Relaxed structures: Ta(110) on ZrO2(111) (baddeleyite structure)

The metal film is strained to fit the substrate, and the learned potential PET-MAD placed it. DFT then relaxed the substrate's upper half and the film's two nearest planes, with the rest of the film rigid.

The substrate's slab alone (48 O and 24 Zr atoms), relaxed in r2SCAN+rVV10:
72
Lattice="7.3281 0 0 1.0405 13.4869 0 0 0 27.686" pbc="T T F"
O 3.321 3.567 5.5
O 7.505 10.31 5.5
O 6.253 2.902 5.769
O 1.007 5.459 5.839
O 3.109 9.646 5.769
O 5.191 12.203 5.839
O 4.826 6.27 6.024
O 1.682 13.013 6.024
Zr 2.987 5.273 6.437
Zr 7.171 12.016 6.437
Zr 6.577 4.881 6.503
Zr 3.433 11.625 6.503
Zr 4.346 2.312 6.693
Zr 1.203 9.055 6.693
Zr 0.361 1.599 6.773
Zr 4.545 8.342 6.773
O 5.783 0.697 7.093
O 2.639 7.441 7.093
O 2.43 1.574 7.156
O 6.615 8.318 7.156
O 4.626 4.117 7.619
O 1.482 10.86 7.619
O 0.308 3.471 7.751
O 4.493 10.215 7.751
O 6.794 5.826 8.326
O 3.65 12.57 8.326
O 2.45 5.175 8.499
O 6.635 11.918 8.499
O 0.43 0.945 8.73
O 4.614 7.689 8.73
O 4.364 1.859 8.908
O 1.22 8.602 8.908
Zr 2.452 0.881 9.282
Zr 6.636 7.625 9.282
Zr 5.877 0.402 9.359
Zr 2.733 7.146 9.359
Zr 0.571 4.445 9.516
Zr 4.755 11.188 9.516
Zr 3.999 3.961 9.652
Zr 0.855 10.705 9.652
O 2.142 2.976 9.977
O 6.327 9.719 9.977
O 6.029 3.893 10.163
O 2.886 10.636 10.163
O 0.856 6.41 10.381
O 5.041 13.154 10.381
O 3.842 5.771 10.563
O 8.027 12.514 10.563
O 6.141 1.373 11.14
O 2.998 8.116 11.14
O 1.826 0.728 11.265
O 6.01 7.471 11.265
O 4.034 3.286 11.754
O 0.686 4.139 11.779
O 0.89 10.03 11.754
O 4.871 10.882 11.779
Zr 6.111 3.243 12.12
Zr 2.967 9.987 12.12
Zr 2.118 2.526 12.192
Zr 6.302 9.27 12.192
Zr 7.66 6.31 12.443
Zr 4.063 6.711 12.382
Zr 4.516 13.054 12.443
Zr 8.247 13.454 12.382
O 5.83 5.314 12.862
O 2.686 12.057 12.862
O 2.309 6.122 13.049
O 6.493 12.865 13.049
O 0.211 1.943 13.122
O 4.396 8.687 13.122
O 3.146 1.273 13.381
O 7.33 8.016 13.381

The strained film alone (52 Ta atoms), relaxed in r2SCAN+rVV10:
52
Lattice="7.3281 0 0 1.0405 13.4869 0 0 0 27.686" pbc="T T F"
Ta 1.283 0.974 15.54
Ta 5.873 2.011 15.54
Ta 3.134 3.049 15.54
Ta 0.396 4.086 15.54
Ta 4.985 5.124 15.54
Ta 2.247 6.161 15.54
Ta 6.837 7.199 15.54
Ta 4.098 8.236 15.54
Ta 1.36 9.274 15.54
Ta 5.949 10.311 15.54
Ta 3.211 11.348 15.54
Ta 7.801 12.386 15.54
Ta 5.062 13.423 15.54
Ta 6.317 0.454 17.794
Ta 3.579 1.492 17.794
Ta 0.84 2.529 17.794
Ta 5.43 3.567 17.794
Ta 2.691 4.604 17.794
Ta 7.281 5.641 17.794
Ta 4.543 6.679 17.794
Ta 1.804 7.716 17.794
Ta 6.394 8.754 17.794
Ta 3.655 9.791 17.794
Ta 0.917 10.829 17.794
Ta 5.507 11.866 17.794
Ta 2.768 12.903 17.794
Ta 1.285 0.972 20.129
Ta 5.874 2.009 20.129
Ta 3.136 3.047 20.129
Ta 0.398 4.084 20.129
Ta 4.987 5.122 20.129
Ta 2.249 6.159 20.129
Ta 6.838 7.196 20.129
Ta 4.1 8.234 20.129
Ta 1.361 9.271 20.129
Ta 5.951 10.309 20.129
Ta 3.213 11.346 20.129
Ta 7.802 12.384 20.129
Ta 5.064 13.421 20.129
Ta 6.318 0.453 22.459
Ta 3.58 1.49 22.459
Ta 0.841 2.528 22.459
Ta 5.431 3.565 22.459
Ta 2.692 4.603 22.459
Ta 7.282 5.64 22.459
Ta 4.544 6.678 22.459
Ta 1.805 7.715 22.459
Ta 6.395 8.753 22.459
Ta 3.656 9.79 22.459
Ta 0.918 10.828 22.459
Ta 5.507 11.865 22.459
Ta 2.769 12.902 22.459
